Relaxed structures from a DFT study of Mo(NH)(CO)4 adsorbed on Mo/N-terminated β-Mo2N(001)

They can include metastable forms and reference structures, such as a clean host or a free molecule. Learned potentials proposed many of the starting structures, and made any amorphous part.

A slab (C4HMo109N55O4), relaxed in rev-vdW-DF2 with the first 108 atoms held:
173
Lattice="12.7318 0 0 0 12.7318 0 0 0 27.5" pbc="T T F"
Mo 2.132 0 6
Mo 6.376 0 6
Mo 10.62 0 6
Mo 2.132 4.244 6
Mo 6.376 4.244 6
Mo 10.62 4.244 6
Mo 2.132 8.488 6
Mo 6.376 8.488 6
Mo 10.62 8.488 6
N 0.01 0 6.094
N 4.254 0 6.094
N 8.498 0 6.094
N 0.01 4.244 6.094
N 4.254 4.244 6.094
N 8.498 4.244 6.094
N 0.01 8.488 6.094
N 4.254 8.488 6.094
N 8.498 8.488 6.094
Mo 0.01 2.122 6.189
Mo 4.254 2.122 6.189
Mo 8.498 2.122 6.189
Mo 0.01 6.366 6.189
Mo 4.254 6.366 6.189
Mo 8.498 6.366 6.189
Mo 0.01 10.61 6.189
Mo 4.254 10.61 6.189
Mo 8.498 10.61 6.189
Mo 2.132 2.122 7.997
Mo 6.376 2.122 7.997
Mo 10.62 2.122 7.997
Mo 2.132 6.366 7.997
Mo 6.376 6.366 7.997
Mo 10.62 6.366 7.997
Mo 2.132 10.61 7.997
Mo 6.376 10.61 7.997
Mo 10.62 10.61 7.997
N 2.132 0 8.091
N 6.376 0 8.091
N 10.62 0 8.091
N 2.132 4.244 8.091
N 6.376 4.244 8.091
N 10.62 4.244 8.091
N 2.132 8.488 8.091
N 6.376 8.488 8.091
N 10.62 8.488 8.091
Mo 0.01 0 8.185
Mo 4.254 0 8.185
Mo 8.498 0 8.185
Mo 0.01 4.244 8.185
Mo 4.254 4.244 8.185
Mo 8.498 4.244 8.185
Mo 0.01 8.488 8.185
Mo 4.254 8.488 8.185
Mo 8.498 8.488 8.185
Mo 0.01 2.122 9.993
Mo 4.254 2.122 9.993
Mo 8.498 2.122 9.993
Mo 0.01 6.366 9.993
Mo 4.254 6.366 9.993
Mo 8.498 6.366 9.993
Mo 0.01 10.61 9.993
Mo 4.254 10.61 9.993
Mo 8.498 10.61 9.993
N 2.132 2.122 10.088
N 6.376 2.122 10.088
N 10.62 2.122 10.088
N 2.132 6.366 10.088
N 6.376 6.366 10.088
N 10.62 6.366 10.088
N 2.132 10.61 10.088
N 6.376 10.61 10.088
N 10.62 10.61 10.088
Mo 2.132 0 10.182
Mo 6.376 0 10.182
Mo 10.62 0 10.182
Mo 2.132 4.244 10.182
Mo 6.376 4.244 10.182
Mo 10.62 4.244 10.182
Mo 2.132 8.488 10.182
Mo 6.376 8.488 10.182
Mo 10.62 8.488 10.182
Mo 0.01 0 11.99
Mo 4.254 0 11.99
Mo 8.498 0 11.99
Mo 0.01 4.244 11.99
Mo 4.254 4.244 11.99
Mo 8.498 4.244 11.99
Mo 0.01 8.488 11.99
Mo 4.254 8.488 11.99
Mo 8.498 8.488 11.99
N 0.01 2.122 12.084
N 4.254 2.122 12.084
N 8.498 2.122 12.084
N 0.01 6.366 12.084
N 4.254 6.366 12.084
N 8.498 6.366 12.084
N 0.01 10.61 12.084
N 4.254 10.61 12.084
N 8.498 10.61 12.084
Mo 2.132 2.122 12.178
Mo 6.376 2.122 12.178
Mo 10.62 2.122 12.178
Mo 2.132 6.366 12.178
Mo 6.376 6.366 12.178
Mo 10.62 6.366 12.178
Mo 2.132 10.61 12.178
Mo 6.376 10.61 12.178
Mo 10.62 10.61 12.178
Mo 10.609 8.516 13.891
N 0.01 0.011 14.044
N 0 4.236 14.043
N 4.254 0.002 14.059
N 8.495 0.015 14.05
Mo 10.621 0.042 14.137
N 8.496 4.245 14.052
Mo 10.614 4.151 14.12
Mo 2.123 4.277 14.146
N 4.251 4.265 14.057
N 4.242 8.491 14.08
N 8.489 8.505 14.055
N 12.722 8.488 14.126
Mo 2.143 12.712 14.145
Mo 6.372 12.698 14.149
Mo 6.38 4.257 14.152
Mo 0.136 6.385 14.194
Mo 8.348 6.38 14.189
Mo 2.106 8.458 14.217
Mo 6.388 8.491 14.19
Mo 0.01 10.633 14.233
Mo 8.437 10.628 14.23
Mo 4.261 2.128 14.262
Mo 8.528 2.133 14.262
Mo 12.708 2.135 14.255
Mo 4.234 6.368 14.273
Mo 4.272 10.612 14.275
N 10.605 8.503 15.913
Mo 0.009 0.036 16.029
Mo 2.146 2.106 15.951
Mo 6.364 2.101 15.962
Mo 10.623 2.127 15.999
Mo 6.458 6.346 16.039
Mo 10.587 6.31 15.979
Mo 2.049 6.365 16.037
Mo 2.143 10.628 15.982
Mo 6.391 10.609 16.001
Mo 10.741 10.595 15.981
Mo 8.533 12.722 16.035
Mo 4.271 0.043 16.056
Mo 4.251 4.167 16.056
Mo 0.06 4.378 16.073
Mo 8.463 4.372 16.088
Mo 8.439 8.374 16.102
Mo 4.26 8.498 16.07
Mo 0.096 8.568 16.182
N 10.638 0.009 16.318
N 2.166 4.206 16.281
N 6.34 4.195 16.286
N 10.622 4.173 16.265
N 2.137 12.727 16.313
N 6.404 12.716 16.315
N 2.216 8.515 16.412
N 6.327 8.496 16.384
C 8.979 6.714 17.299
C 12.235 6.668 17.316
N 11.778 9.843 17.639
O 0.425 5.799 17.683
O 8.065 5.804 17.674
Mo 10.753 8.036 18.053
H 12.247 10.439 18.329
C 9.286 8.837 19.22
C 11.437 7.433 19.82
O 8.496 9.249 19.959
O 11.87 7.05 20.826

A slab (C4HMo109N55O4), relaxed in rev-vdW-DF2 with the first 108 atoms held:
173
Lattice="12.7318 0 0 0 12.7318 0 0 0 27.5" pbc="T T F"
Mo 2.132 0 6
Mo 6.376 0 6
Mo 10.62 0 6
Mo 2.132 4.244 6
Mo 6.376 4.244 6
Mo 10.62 4.244 6
Mo 2.132 8.488 6
Mo 6.376 8.488 6
Mo 10.62 8.488 6
N 0.01 0 6.094
N 4.254 0 6.094
N 8.498 0 6.094
N 0.01 4.244 6.094
N 4.254 4.244 6.094
N 8.498 4.244 6.094
N 0.01 8.488 6.094
N 4.254 8.488 6.094
N 8.498 8.488 6.094
Mo 0.01 2.122 6.189
Mo 4.254 2.122 6.189
Mo 8.498 2.122 6.189
Mo 0.01 6.366 6.189
Mo 4.254 6.366 6.189
Mo 8.498 6.366 6.189
Mo 0.01 10.61 6.189
Mo 4.254 10.61 6.189
Mo 8.498 10.61 6.189
Mo 2.132 2.122 7.997
Mo 6.376 2.122 7.997
Mo 10.62 2.122 7.997
Mo 2.132 6.366 7.997
Mo 6.376 6.366 7.997
Mo 10.62 6.366 7.997
Mo 2.132 10.61 7.997
Mo 6.376 10.61 7.997
Mo 10.62 10.61 7.997
N 2.132 0 8.091
N 6.376 0 8.091
N 10.62 0 8.091
N 2.132 4.244 8.091
N 6.376 4.244 8.091
N 10.62 4.244 8.091
N 2.132 8.488 8.091
N 6.376 8.488 8.091
N 10.62 8.488 8.091
Mo 0.01 0 8.185
Mo 4.254 0 8.185
Mo 8.498 0 8.185
Mo 0.01 4.244 8.185
Mo 4.254 4.244 8.185
Mo 8.498 4.244 8.185
Mo 0.01 8.488 8.185
Mo 4.254 8.488 8.185
Mo 8.498 8.488 8.185
Mo 0.01 2.122 9.993
Mo 4.254 2.122 9.993
Mo 8.498 2.122 9.993
Mo 0.01 6.366 9.993
Mo 4.254 6.366 9.993
Mo 8.498 6.366 9.993
Mo 0.01 10.61 9.993
Mo 4.254 10.61 9.993
Mo 8.498 10.61 9.993
N 2.132 2.122 10.088
N 6.376 2.122 10.088
N 10.62 2.122 10.088
N 2.132 6.366 10.088
N 6.376 6.366 10.088
N 10.62 6.366 10.088
N 2.132 10.61 10.088
N 6.376 10.61 10.088
N 10.62 10.61 10.088
Mo 2.132 0 10.182
Mo 6.376 0 10.182
Mo 10.62 0 10.182
Mo 2.132 4.244 10.182
Mo 6.376 4.244 10.182
Mo 10.62 4.244 10.182
Mo 2.132 8.488 10.182
Mo 6.376 8.488 10.182
Mo 10.62 8.488 10.182
Mo 0.01 0 11.99
Mo 4.254 0 11.99
Mo 8.498 0 11.99
Mo 0.01 4.244 11.99
Mo 4.254 4.244 11.99
Mo 8.498 4.244 11.99
Mo 0.01 8.488 11.99
Mo 4.254 8.488 11.99
Mo 8.498 8.488 11.99
N 0.01 2.122 12.084
N 4.254 2.122 12.084
N 8.498 2.122 12.084
N 0.01 6.366 12.084
N 4.254 6.366 12.084
N 8.498 6.366 12.084
N 0.01 10.61 12.084
N 4.254 10.61 12.084
N 8.498 10.61 12.084
Mo 2.132 2.122 12.178
Mo 6.376 2.122 12.178
Mo 10.62 2.122 12.178
Mo 2.132 6.366 12.178
Mo 6.376 6.366 12.178
Mo 10.62 6.366 12.178
Mo 2.132 10.61 12.178
Mo 6.376 10.61 12.178
Mo 10.62 10.61 12.178
Mo 2.143 12.703 13.894
N 0.019 4.253 14.043
N 0.01 8.478 14.044
N 0.029 0.001 14.125
N 4.256 4.243 14.053
N 8.501 4.223 14.057
Mo 10.628 4.211 14.145
Mo 2.138 4.338 14.12
Mo 2.13 8.446 14.137
N 4.257 8.473 14.05
Mo 6.379 8.521 14.149
N 8.498 8.486 14.059
Mo 10.608 8.508 14.146
N 4.263 12.714 14.055
N 8.509 12.729 14.08
Mo 10.645 0.03 14.216
Mo 4.403 2.108 14.189
Mo 12.616 2.103 14.194
Mo 6.372 4.231 14.152
Mo 0.011 10.587 14.233
Mo 4.313 10.592 14.23
Mo 6.363 12.729 14.19
Mo 8.518 2.12 14.273
Mo 0.044 6.354 14.255
Mo 4.223 6.355 14.262
Mo 8.49 6.36 14.262
Mo 8.479 10.608 14.275
N 2.147 12.718 15.918
Mo 6.293 2.142 16.039
Mo 10.703 2.124 16.036
Mo 2.163 2.178 15.976
Mo 2.129 6.362 15.999
Mo 6.387 6.387 15.962
Mo 10.605 6.383 15.951
Mo 0.01 8.452 16.03
Mo 4.218 8.498 16.035
Mo 2.01 10.626 15.982
Mo 6.361 10.611 16.001
Mo 10.608 10.592 15.982
Mo 4.314 0.113 16.101
Mo 4.287 4.116 16.088
Mo 12.692 4.112 16.072
Mo 8.5 4.321 16.055
Mo 8.481 8.445 16.056
Mo 8.491 12.722 16.071
Mo 12.655 12.654 16.18
N 2.129 4.316 16.264
N 6.411 4.293 16.287
N 10.585 4.283 16.279
N 2.113 8.48 16.318
N 6.348 8.503 16.315
N 10.615 8.493 16.314
N 6.425 12.724 16.383
N 10.536 12.705 16.411
C 0.515 1.824 17.318
C 3.767 1.768 17.303
N 0.978 11.38 17.641
O 4.681 2.682 17.672
O 12.323 2.693 17.682
Mo 1.986 0.463 18.06
H 0.507 10.784 18.33
C 3.432 12.439 19.282
C 1.252 1.073 19.802
O 4.21 12.064 20.052
O 0.78 1.459 20.79

A slab (C4HMo109N55O4), relaxed in rev-vdW-DF2 with the first 108 atoms held:
173
Lattice="12.7318 0 0 0 12.7318 0 0 0 27.5" pbc="T T F"
Mo 2.132 0 6
Mo 6.376 0 6
Mo 10.62 0 6
Mo 2.132 4.244 6
Mo 6.376 4.244 6
Mo 10.62 4.244 6
Mo 2.132 8.488 6
Mo 6.376 8.488 6
Mo 10.62 8.488 6
N 0.01 0 6.094
N 4.254 0 6.094
N 8.498 0 6.094
N 0.01 4.244 6.094
N 4.254 4.244 6.094
N 8.498 4.244 6.094
N 0.01 8.488 6.094
N 4.254 8.488 6.094
N 8.498 8.488 6.094
Mo 0.01 2.122 6.189
Mo 4.254 2.122 6.189
Mo 8.498 2.122 6.189
Mo 0.01 6.366 6.189
Mo 4.254 6.366 6.189
Mo 8.498 6.366 6.189
Mo 0.01 10.61 6.189
Mo 4.254 10.61 6.189
Mo 8.498 10.61 6.189
Mo 2.132 2.122 7.997
Mo 6.376 2.122 7.997
Mo 10.62 2.122 7.997
Mo 2.132 6.366 7.997
Mo 6.376 6.366 7.997
Mo 10.62 6.366 7.997
Mo 2.132 10.61 7.997
Mo 6.376 10.61 7.997
Mo 10.62 10.61 7.997
N 2.132 0 8.091
N 6.376 0 8.091
N 10.62 0 8.091
N 2.132 4.244 8.091
N 6.376 4.244 8.091
N 10.62 4.244 8.091
N 2.132 8.488 8.091
N 6.376 8.488 8.091
N 10.62 8.488 8.091
Mo 0.01 0 8.185
Mo 4.254 0 8.185
Mo 8.498 0 8.185
Mo 0.01 4.244 8.185
Mo 4.254 4.244 8.185
Mo 8.498 4.244 8.185
Mo 0.01 8.488 8.185
Mo 4.254 8.488 8.185
Mo 8.498 8.488 8.185
Mo 0.01 2.122 9.993
Mo 4.254 2.122 9.993
Mo 8.498 2.122 9.993
Mo 0.01 6.366 9.993
Mo 4.254 6.366 9.993
Mo 8.498 6.366 9.993
Mo 0.01 10.61 9.993
Mo 4.254 10.61 9.993
Mo 8.498 10.61 9.993
N 2.132 2.122 10.088
N 6.376 2.122 10.088
N 10.62 2.122 10.088
N 2.132 6.366 10.088
N 6.376 6.366 10.088
N 10.62 6.366 10.088
N 2.132 10.61 10.088
N 6.376 10.61 10.088
N 10.62 10.61 10.088
Mo 2.132 0 10.182
Mo 6.376 0 10.182
Mo 10.62 0 10.182
Mo 2.132 4.244 10.182
Mo 6.376 4.244 10.182
Mo 10.62 4.244 10.182
Mo 2.132 8.488 10.182
Mo 6.376 8.488 10.182
Mo 10.62 8.488 10.182
Mo 0.01 0 11.99
Mo 4.254 0 11.99
Mo 8.498 0 11.99
Mo 0.01 4.244 11.99
Mo 4.254 4.244 11.99
Mo 8.498 4.244 11.99
Mo 0.01 8.488 11.99
Mo 4.254 8.488 11.99
Mo 8.498 8.488 11.99
N 0.01 2.122 12.084
N 4.254 2.122 12.084
N 8.498 2.122 12.084
N 0.01 6.366 12.084
N 4.254 6.366 12.084
N 8.498 6.366 12.084
N 0.01 10.61 12.084
N 4.254 10.61 12.084
N 8.498 10.61 12.084
Mo 2.132 2.122 12.178
Mo 6.376 2.122 12.178
Mo 10.62 2.122 12.178
Mo 2.132 6.366 12.178
Mo 6.376 6.366 12.178
Mo 10.62 6.366 12.178
Mo 2.132 10.61 12.178
Mo 6.376 10.61 12.178
Mo 10.62 10.61 12.178
Mo 10.61 8.498 13.917
N 0.009 0.007 14.043
N 0 4.235 14.045
N 8.491 4.245 14.046
N 4.254 0.004 14.058
N 8.496 0.002 14.057
Mo 10.616 0.029 14.14
Mo 10.634 4.174 14.105
Mo 2.122 4.28 14.142
N 4.248 4.258 14.064
N 4.242 8.485 14.069
N 8.507 8.495 14.068
N 12.728 8.481 14.115
Mo 2.143 12.728 14.143
Mo 6.379 12.722 14.147
Mo 12.722 2.125 14.248
Mo 6.367 4.261 14.172
Mo 0.111 6.383 14.208
Mo 8.37 6.365 14.206
Mo 2.106 8.45 14.206
Mo 6.388 8.472 14.154
Mo 12.729 10.637 14.225
Mo 4.258 2.131 14.262
Mo 8.53 2.125 14.265
Mo 4.239 6.371 14.262
Mo 4.267 10.617 14.267
Mo 8.435 10.593 14.253
N 10.597 8.514 15.948
Mo 0.016 0.042 16.028
Mo 2.139 2.115 15.954
Mo 6.369 2.109 15.975
Mo 10.629 2.109 15.994
Mo 8.498 4.241 16.038
Mo 2.037 6.349 16.031
Mo 6.442 6.368 16.028
Mo 2.142 10.637 15.97
Mo 6.351 10.646 15.981
Mo 10.763 10.594 15.985
Mo 8.536 12.73 16.046
Mo 4.268 0.045 16.056
Mo 4.296 4.195 16.062
Mo 0.082 4.342 16.072
Mo 10.464 6.285 16.131
Mo 8.365 8.367 16.106
Mo 4.223 8.526 16.057
Mo 0.116 8.594 16.17
N 2.139 -0.001 16.314
N 6.405 0.013 16.318
N 10.645 0.006 16.319
N 2.207 4.202 16.277
N 6.4 4.231 16.338
N 10.63 4.163 16.253
N 6.274 8.544 16.295
N 2.202 8.52 16.411
C 12.298 6.677 17.22
O 0.478 5.803 17.633
C 9.137 6.869 17.613
N 11.851 9.866 17.631
O 7.849 6.924 17.822
Mo 10.863 8.063 18.122
H 12.329 10.479 18.3
C 9.479 8.847 19.372
C 11.672 7.453 19.838
O 8.694 9.231 20.128
O 12.172 7.065 20.81

A slab (C4HMo109N55O4), relaxed in rev-vdW-DF2 with the first 108 atoms held:
173
Lattice="12.7318 0 0 0 12.7318 0 0 0 27.5" pbc="T T F"
Mo 2.132 0 6
Mo 6.376 0 6
Mo 10.62 0 6
Mo 2.132 4.244 6
Mo 6.376 4.244 6
Mo 10.62 4.244 6
Mo 2.132 8.488 6
Mo 6.376 8.488 6
Mo 10.62 8.488 6
N 0.01 0 6.094
N 4.254 0 6.094
N 8.498 0 6.094
N 0.01 4.244 6.094
N 4.254 4.244 6.094
N 8.498 4.244 6.094
N 0.01 8.488 6.094
N 4.254 8.488 6.094
N 8.498 8.488 6.094
Mo 0.01 2.122 6.189
Mo 4.254 2.122 6.189
Mo 8.498 2.122 6.189
Mo 0.01 6.366 6.189
Mo 4.254 6.366 6.189
Mo 8.498 6.366 6.189
Mo 0.01 10.61 6.189
Mo 4.254 10.61 6.189
Mo 8.498 10.61 6.189
Mo 2.132 2.122 7.997
Mo 6.376 2.122 7.997
Mo 10.62 2.122 7.997
Mo 2.132 6.366 7.997
Mo 6.376 6.366 7.997
Mo 10.62 6.366 7.997
Mo 2.132 10.61 7.997
Mo 6.376 10.61 7.997
Mo 10.62 10.61 7.997
N 2.132 0 8.091
N 6.376 0 8.091
N 10.62 0 8.091
N 2.132 4.244 8.091
N 6.376 4.244 8.091
N 10.62 4.244 8.091
N 2.132 8.488 8.091
N 6.376 8.488 8.091
N 10.62 8.488 8.091
Mo 0.01 0 8.185
Mo 4.254 0 8.185
Mo 8.498 0 8.185
Mo 0.01 4.244 8.185
Mo 4.254 4.244 8.185
Mo 8.498 4.244 8.185
Mo 0.01 8.488 8.185
Mo 4.254 8.488 8.185
Mo 8.498 8.488 8.185
Mo 0.01 2.122 9.993
Mo 4.254 2.122 9.993
Mo 8.498 2.122 9.993
Mo 0.01 6.366 9.993
Mo 4.254 6.366 9.993
Mo 8.498 6.366 9.993
Mo 0.01 10.61 9.993
Mo 4.254 10.61 9.993
Mo 8.498 10.61 9.993
N 2.132 2.122 10.088
N 6.376 2.122 10.088
N 10.62 2.122 10.088
N 2.132 6.366 10.088
N 6.376 6.366 10.088
N 10.62 6.366 10.088
N 2.132 10.61 10.088
N 6.376 10.61 10.088
N 10.62 10.61 10.088
Mo 2.132 0 10.182
Mo 6.376 0 10.182
Mo 10.62 0 10.182
Mo 2.132 4.244 10.182
Mo 6.376 4.244 10.182
Mo 10.62 4.244 10.182
Mo 2.132 8.488 10.182
Mo 6.376 8.488 10.182
Mo 10.62 8.488 10.182
Mo 0.01 0 11.99
Mo 4.254 0 11.99
Mo 8.498 0 11.99
Mo 0.01 4.244 11.99
Mo 4.254 4.244 11.99
Mo 8.498 4.244 11.99
Mo 0.01 8.488 11.99
Mo 4.254 8.488 11.99
Mo 8.498 8.488 11.99
N 0.01 2.122 12.084
N 4.254 2.122 12.084
N 8.498 2.122 12.084
N 0.01 6.366 12.084
N 4.254 6.366 12.084
N 8.498 6.366 12.084
N 0.01 10.61 12.084
N 4.254 10.61 12.084
N 8.498 10.61 12.084
Mo 2.132 2.122 12.178
Mo 6.376 2.122 12.178
Mo 10.62 2.122 12.178
Mo 2.132 6.366 12.178
Mo 6.376 6.366 12.178
Mo 10.62 6.366 12.178
Mo 2.132 10.61 12.178
Mo 6.376 10.61 12.178
Mo 10.62 10.61 12.178
Mo 10.608 4.203 13.879
N 0.008 8.474 14.024
N 8.509 8.482 14.047
N 0.012 12.7 14.048
Mo 2.143 0.009 14.148
N 4.239 4.239 14.08
N 8.504 4.244 14.052
N 12.723 4.218 14.099
Mo 2.123 8.465 14.145
N 4.261 8.474 14.064
Mo 10.628 8.568 14.07
N 4.259 12.726 14.057
N 8.502 12.723 14.061
Mo 10.616 12.716 14.147
Mo 6.381 0.021 14.15
Mo 0.003 2.08 14.237
Mo 8.468 2.126 14.248
Mo 2.091 4.255 14.207
Mo 6.385 4.258 14.153
Mo 0.131 6.349 14.197
Mo 8.378 6.359 14.235
Mo 6.408 8.477 14.179
Mo 4.244 2.11 14.267
Mo 4.271 6.354 14.264
Mo 4.269 10.598 14.261
Mo 8.535 10.585 14.289
Mo 12.712 10.595 14.254
N 10.574 4.262 15.902
Mo 2.128 2.104 15.984
Mo 6.364 2.102 15.975
Mo 6.327 6.363 15.974
Mo 2.155 10.635 15.96
Mo 6.379 10.618 15.972
Mo 10.639 10.633 15.994
Mo 0.004 12.707 16.034
Mo 8.527 12.73 16.049
Mo 10.761 2.163 16.055
Mo 4.228 4.204 16.067
Mo 8.355 4.186 16.079
Mo 2.071 6.395 16.06
Mo 10.608 6.409 16.076
Mo 0.099 8.397 16.066
Mo 8.505 8.363 16.123
Mo 4.292 8.514 16.057
Mo 4.257 12.676 16.055
Mo 0.081 4.236 16.157
N 10.657 8.595 16.182
N 2.127 0.006 16.32
N 6.387 0.004 16.317
N 10.636 0.018 16.336
N 6.283 4.242 16.344
N 2.215 8.541 16.27
N 6.394 8.488 16.343
N 2.19 4.208 16.41
C 12.641 6.256 16.847
N 11.768 3.067 17.701
C 9.541 6.626 17.799
O 0.547 6.941 17.777
Mo 10.262 4.553 17.988
O 8.798 7.542 18.199
H 12.285 2.535 18.408
C 8.456 4.157 18.69
O 7.47 3.937 19.284
C 10.439 4.947 19.961
O 10.485 5.209 21.085
